Relaxed crystal structures

NaCaP3O9 (P-1), relaxed in r2SCAN:
{"group": "P-1", "cell": {"a": 6.736, "b": 6.946, "c": 7.632, "alpha": 83.64, "beta": 81.28, "gamma": 82.82}, "sites": [["Na", "2i", 0.0353, 0.1265, 0.1595], ["Ca", "2i", 0.4869, 0.7741, 0.8629], ["P", "2i", 0.1158, 0.6153, 0.2198], ["P", "2i", 0.3106, 0.8358, 0.4477], ["P", "2i", 0.3327, 0.2978, 0.7762], ["O", "2i", 0.122, 0.3634, 0.7109], ["O", "2i", 0.1601, 0.7678, 0.0689], ["O", "2i", 0.1805, 0.4065, 0.1969], ["O", "2i", 0.1914, 0.6695, 0.3957], ["O", "2i", 0.2622, 0.8439, 0.6436], ["O", "2i", 0.2852, 0.0159, 0.3248], ["O", "2i", 0.3283, 0.1169, 0.9046], ["O", "2i", 0.4184, 0.4575, 0.8445], ["O", "2i", 0.4569, 0.2555, 0.5861]]}

Ca4Sb2O (I4/mmm), relaxed in BEEF-vdW:
{"group": "I4/mmm", "cell": {"a": 4.731, "c": 16.451}, "sites": [["Ca", "4c", 0, 0.5, 0], ["Ca", "4e", 0, 0, 0.1653], ["Sb", "4e", 0, 0, 0.3605], ["O", "2a", 0, 0, 0]]}

CaBr2F8 (P4/mcc), relaxed in r2SCAN:
{"group": "P4/mcc", "cell": {"a": 6.034, "c": 10.476}, "sites": [["Ca", "2a", 0, 0, 0.25], ["Br", "4e", 0, 0.5, 0], ["F", "16n", 0.306, 0.116, 0.1279]]}

Ca2Si (Fm-3m), relaxed in r2SCAN:
{"group": "Fm-3m", "cell": {"a": 7.161}, "sites": [["Si", "4a", 0, 0, 0], ["Ca", "8c", 0.25, 0.25, 0.25]]}

CaBr2F8 (P4/mcc), relaxed in BEEF-vdW:
{"group": "P4/mcc", "cell": {"a": 6.185, "c": 10.716}, "sites": [["Ca", "2a", 0, 0, 0.25], ["Br", "4e", 0, 0.5, 0], ["F", "16n", 0.3083, 0.1166, 0.1273]]}
